Relaxed structures: P4/nmm WO3(001) on Fd-3m Si(110)

3 cells of WO3(001) on 4 of Si(110), with [100] along [001]; the film is strained by +2.4% and −3.4% in the plane and +1.2% along its normal. The learned potential PET-MAD placed the film on the substrate, for up to three pairs of terminations. DFT then relaxed up to 6 Å on each side of the interface, with the rest of the substrate held and the rest of the film rigid, and the same atoms of each slab alone.

The interface (8 H, 108 O, 96 Si and 36 W atoms), relaxed in r2SCAN+rVV10:
248
Lattice="0 5.431 0 -15.3612 0 0 0 0 60.48" pbc="T T F"
H -15.353 2.223 6.747
H -11.513 2.223 6.747
H -7.673 2.223 6.747
H -3.832 2.223 6.747
H -13.43 4.58 6.747
H -9.589 4.58 6.747
H -5.749 4.58 6.747
H -1.909 4.58 6.747
Si -13.434 0.02 7.963
Si -9.593 0.02 7.963
Si -5.753 0.02 7.963
Si -1.913 0.02 7.963
Si -15.353 1.355 7.964
Si -11.513 1.355 7.964
Si -7.672 1.355 7.964
Si -3.832 1.355 7.964
Si -15.355 2.723 9.863
Si -11.515 2.723 9.863
Si -7.675 2.723 9.863
Si -3.834 2.723 9.863
Si -13.434 4.077 9.862
Si -9.594 4.077 9.862
Si -5.754 4.077 9.862
Si -1.913 4.077 9.862
Si -13.439 0.004 11.777
Si -9.598 0.004 11.777
Si -5.758 0.004 11.777
Si -1.918 0.004 11.777
Si -15.357 1.359 11.776
Si -11.517 1.359 11.776
Si -7.677 1.359 11.776
Si -3.836 1.359 11.776
Si -11.521 2.716 13.69
Si -7.681 2.716 13.69
Si -3.84 2.716 13.69
Si 0 2.716 13.69
Si -13.441 4.073 13.69
Si -9.601 4.073 13.69
Si -5.76 4.073 13.69
Si -1.92 4.073 13.69
Si -13.441 0 15.611
Si -9.601 0 15.611
Si -5.76 0 15.611
Si -1.92 0 15.611
Si -11.521 1.358 15.611
Si -7.681 1.358 15.611
Si -3.84 1.358 15.611
Si 0 1.358 15.611
Si -11.521 2.716 17.531
Si -7.681 2.716 17.531
Si -3.84 2.716 17.531
Si 0 2.716 17.531
Si -13.441 4.073 17.531
Si -9.601 4.073 17.531
Si -5.76 4.073 17.531
Si -1.92 4.073 17.531
Si -13.441 0 19.451
Si -9.601 0 19.451
Si -5.76 0 19.451
Si -1.92 0 19.451
Si -11.521 1.358 19.451
Si -7.681 1.358 19.451
Si -3.84 1.358 19.451
Si 0 1.358 19.451
Si -11.521 2.716 21.371
Si -7.681 2.716 21.371
Si -3.84 2.716 21.371
Si 0 2.716 21.371
Si -13.441 4.073 21.371
Si -9.601 4.073 21.371
Si -5.76 4.073 21.371
Si -1.92 4.073 21.371
Si -13.441 0 23.291
Si -9.601 0 23.291
Si -5.76 0 23.291
Si -1.92 0 23.291
Si -11.521 1.358 23.291
Si -7.681 1.358 23.291
Si -3.84 1.358 23.291
Si 0 1.358 23.291
Si -11.523 2.715 25.236
Si -3.842 2.72 25.187
Si -13.439 4.057 25.17
Si -9.606 4.057 25.17
Si -5.786 4.058 25.216
Si -1.898 4.059 25.217
Si -7.675 2.685 25.277
Si -0.01 2.686 25.276
Si -3.843 1.188 26.948
Si -13.414 0.081 26.983
Si -9.634 0.082 26.983
Si -5.788 5.321 27.208
Si -1.899 5.321 27.21
Si -7.683 1.337 27.257
Si -0.003 1.337 27.256
Si -11.524 1.508 27.272
Si -3.845 2.363 28.912
Si -13.484 4.289 28.928
Si -9.568 4.291 28.928
Si -5.709 3.791 29.002
Si -1.981 3.793 29.006
Si -15.291 2.743 29.212
Si -7.762 2.744 29.213
Si -11.525 3.008 29.23
O -13.62 0.235 29.872
O -9.435 0.237 29.871
O -3.847 1.025 29.92
O -15.356 2.142 30.843
O -7.698 2.143 30.843
O -7.651 4.79 31.574
O -0.045 4.791 31.574
W -14.023 0.625 31.683
W -9.034 0.625 31.684
W -3.848 0.689 31.792
O -12.869 2.04 31.789
O -10.185 2.042 31.79
O -5.118 4.729 31.814
O -2.579 4.728 31.817
O -5.21 2.017 31.857
O -2.485 2.016 31.856
W -6.403 3.423 31.95
W -1.293 3.423 31.949
O -12.808 4.726 32.038
O -10.251 4.729 32.038
W -11.529 3.366 32.126
O -14.267 0.742 33.615
O -8.789 0.741 33.616
O -3.848 0.698 33.706
O -6.648 3.346 33.664
O -1.049 3.345 33.663
O -11.528 3.147 33.845
W -14.1 0.676 35.462
W -8.959 0.676 35.462
W -3.849 0.671 35.517
O -12.804 2.019 35.68
O -10.245 2.026 35.678
O -7.683 2.019 35.68
O -5.124 2.026 35.678
O -2.563 2.019 35.68
O -0.004 2.026 35.678
O -12.814 4.735 35.682
O -10.252 4.742 35.68
O -7.694 4.735 35.682
O -5.132 4.742 35.68
O -2.574 4.735 35.682
O -0.012 4.742 35.68
W -11.53 3.383 36
W -6.409 3.383 36
W -1.289 3.383 36
O -14.088 0.665 37.612
O -8.968 0.665 37.612
O -3.847 0.665 37.612
O -11.528 3.38 37.716
O -6.408 3.38 37.716
O -1.287 3.38 37.716
W -14.09 0.667 39.328
W -8.969 0.667 39.328
W -3.849 0.667 39.328
O -12.804 2.019 39.648
O -10.245 2.026 39.647
O -7.683 2.019 39.648
O -5.124 2.026 39.647
O -2.563 2.019 39.648
O -0.004 2.026 39.647
O -10.252 4.742 39.648
O -5.132 4.742 39.648
O -0.012 4.742 39.648
O -12.814 4.735 39.651
O -7.694 4.735 39.651
O -2.574 4.735 39.651
W -11.53 3.383 39.968
W -6.409 3.383 39.968
W -1.289 3.383 39.968
O -14.088 0.665 41.581
O -8.968 0.665 41.581
O -3.847 0.665 41.581
O -11.528 3.38 41.684
O -6.408 3.38 41.684
O -1.287 3.38 41.684
W -14.09 0.667 43.297
W -8.969 0.667 43.297
W -3.849 0.667 43.297
O -12.804 2.019 43.616
O -10.245 2.026 43.615
O -7.683 2.019 43.616
O -5.124 2.026 43.615
O -2.563 2.019 43.616
O -0.004 2.026 43.615
O -12.814 4.735 43.619
O -10.252 4.742 43.617
O -7.694 4.735 43.619
O -5.132 4.742 43.617
O -2.574 4.735 43.619
O -0.012 4.742 43.617
W -11.53 3.383 43.936
W -6.409 3.383 43.936
W -1.289 3.383 43.936
O -14.088 0.665 45.549
O -8.968 0.665 45.549
O -3.847 0.665 45.549
O -11.528 3.38 45.652
O -6.408 3.38 45.652
O -1.287 3.38 45.652
W -14.09 0.667 47.265
W -8.969 0.667 47.265
W -3.849 0.667 47.265
O -12.804 2.019 47.585
O -10.245 2.026 47.583
O -7.683 2.019 47.585
O -5.124 2.026 47.583
O -2.563 2.019 47.585
O -0.004 2.026 47.583
O -12.814 4.735 47.587
O -10.252 4.742 47.585
O -7.694 4.735 47.587
O -5.132 4.742 47.585
O -2.574 4.735 47.587
O -0.012 4.742 47.585
W -11.53 3.383 47.905
W -6.409 3.383 47.905
W -1.289 3.383 47.905
O -14.089 0.664 49.55
O -8.969 0.664 49.55
O -3.848 0.664 49.55
O -11.528 3.383 49.642
O -6.408 3.383 49.642
O -1.288 3.383 49.642
W -14.086 0.667 51.266
W -8.966 0.667 51.266
W -3.845 0.667 51.266
O -15.346 1.999 51.702
O -12.819 1.983 51.701
O -10.226 1.999 51.702
O -7.699 1.983 51.701
O -5.105 1.999 51.702
O -2.578 1.983 51.701
O -12.84 4.756 51.706
O -10.243 4.778 51.711
O -7.72 4.756 51.706
O -5.122 4.778 51.711
O -2.599 4.756 51.706
O -0.002 4.778 51.711
W -11.525 3.382 52.005
W -6.405 3.382 52.005
W -1.284 3.382 52.005
O -11.532 3.383 53.689
O -6.411 3.383 53.689
O -1.291 3.383 53.689

The strained slab of P4/nmm WO3(001) alone (108 O and 36 W atoms), relaxed in r2SCAN+rVV10:
144
Lattice="0 5.431 0 -15.3612 0 0 0 0 38.4" pbc="T T F"
O -14.123 0.645 7.154
O -9.003 0.645 7.154
O -3.882 0.645 7.154
W -14.066 0.652 8.836
W -8.945 0.652 8.836
W -3.825 0.652 8.836
O -12.891 2.131 9.103
O -7.77 2.131 9.103
O -2.65 2.131 9.103
O -12.731 4.773 9.126
O -7.61 4.773 9.126
O -2.49 4.773 9.126
O -10.367 1.935 9.18
O -5.247 1.935 9.18
O -0.127 1.935 9.18
O -15.325 4.606 9.156
O -10.205 4.606 9.156
O -5.085 4.606 9.156
W -11.512 3.359 9.574
W -6.392 3.359 9.574
W -1.271 3.359 9.575
O -14.082 0.648 11.189
O -8.962 0.648 11.189
O -3.842 0.648 11.189
O -11.549 3.364 11.295
O -6.429 3.364 11.295
O -1.308 3.364 11.295
W -14.09 0.651 12.922
W -8.97 0.651 12.922
W -3.85 0.651 12.922
O -12.806 2.002 13.246
O -10.247 2.009 13.244
O -7.685 2.002 13.246
O -5.126 2.009 13.244
O -2.565 2.002 13.246
O -0.006 2.009 13.244
O -12.816 4.718 13.248
O -10.255 4.726 13.246
O -7.696 4.718 13.248
O -5.134 4.726 13.246
O -2.576 4.718 13.248
O -0.014 4.726 13.246
W -11.532 3.366 13.566
W -6.411 3.366 13.566
W -1.291 3.366 13.566
O -14.09 0.648 15.179
O -8.97 0.648 15.179
O -3.849 0.648 15.179
O -11.53 3.364 15.282
O -6.41 3.364 15.282
O -1.29 3.364 15.282
W -14.092 0.651 16.894
W -8.971 0.651 16.894
W -3.851 0.651 16.894
O -12.806 2.002 17.214
O -10.247 2.009 17.213
O -7.685 2.002 17.214
O -5.126 2.009 17.213
O -2.565 2.002 17.214
O -0.006 2.009 17.213
O -12.816 4.718 17.217
O -10.255 4.726 17.214
O -7.696 4.718 17.217
O -5.134 4.726 17.214
O -2.576 4.718 17.217
O -0.014 4.726 17.214
W -11.532 3.366 17.534
W -6.411 3.366 17.534
W -1.291 3.366 17.534
O -14.09 0.648 19.147
O -8.97 0.648 19.147
O -3.849 0.648 19.147
O -11.53 3.364 19.25
O -6.41 3.364 19.25
O -1.29 3.364 19.25
W -14.092 0.651 20.863
W -8.971 0.651 20.863
W -3.851 0.651 20.863
O -12.806 2.002 21.182
O -10.247 2.009 21.181
O -7.685 2.002 21.182
O -5.126 2.009 21.181
O -2.565 2.002 21.182
O -0.006 2.009 21.181
O -12.816 4.718 21.185
O -10.255 4.726 21.183
O -7.696 4.718 21.185
O -5.134 4.726 21.183
O -2.576 4.718 21.185
O -0.014 4.726 21.183
W -11.532 3.366 21.502
W -6.411 3.366 21.502
W -1.291 3.366 21.502
O -14.09 0.648 23.115
O -8.97 0.648 23.115
O -3.849 0.648 23.115
O -11.53 3.364 23.218
O -6.41 3.364 23.218
O -1.29 3.364 23.218
W -14.092 0.651 24.831
W -8.971 0.651 24.831
W -3.851 0.651 24.831
O -10.247 2.009 25.149
O -5.126 2.009 25.149
O -0.006 2.009 25.149
O -12.806 2.002 25.151
O -7.685 2.002 25.151
O -2.565 2.002 25.151
O -12.816 4.718 25.154
O -10.255 4.726 25.151
O -7.696 4.718 25.154
O -5.134 4.726 25.151
O -2.576 4.718 25.154
O -0.014 4.726 25.151
W -11.532 3.366 25.471
W -6.411 3.366 25.471
W -1.291 3.366 25.471
O -14.091 0.648 27.116
O -8.971 0.648 27.116
O -3.85 0.648 27.116
O -11.53 3.366 27.208
O -6.41 3.366 27.208
O -1.29 3.366 27.208
W -14.088 0.65 28.831
W -8.968 0.65 28.831
W -3.847 0.65 28.831
O -15.348 1.983 29.268
O -12.821 1.966 29.267
O -10.228 1.983 29.268
O -7.701 1.966 29.267
O -5.107 1.983 29.268
O -2.58 1.966 29.267
O -12.842 4.74 29.272
O -7.722 4.74 29.272
O -2.602 4.74 29.272
O -10.245 4.761 29.277
O -5.125 4.761 29.277
O -0.004 4.761 29.277
W -11.527 3.365 29.571
W -6.407 3.365 29.571
W -1.286 3.365 29.571
O -11.534 3.366 31.255
O -6.413 3.366 31.255
O -1.293 3.366 31.255
